Relaxed crystal structures

YAl (Cmcm), relaxed in PBEsol:
{"group": "Cmcm", "cell": {"a": 3.763, "b": 11.537, "c": 4.402}, "sites": [["Y", "4c", 0, 0.1535, 0.25], ["Al", "4c", 0, 0.4321, 0.25]]}

Y5Al3 (P63/mcm), relaxed in r2SCAN:
{"group": "P6_3/mcm", "cell": {"a": 8.883, "c": 6.456}, "sites": [["Y", "4d", "1/3", "2/3", 0], ["Y", "6g", 0.2421, 0, 0.25], ["Al", "6g", 0.5981, 0, 0.25]]}
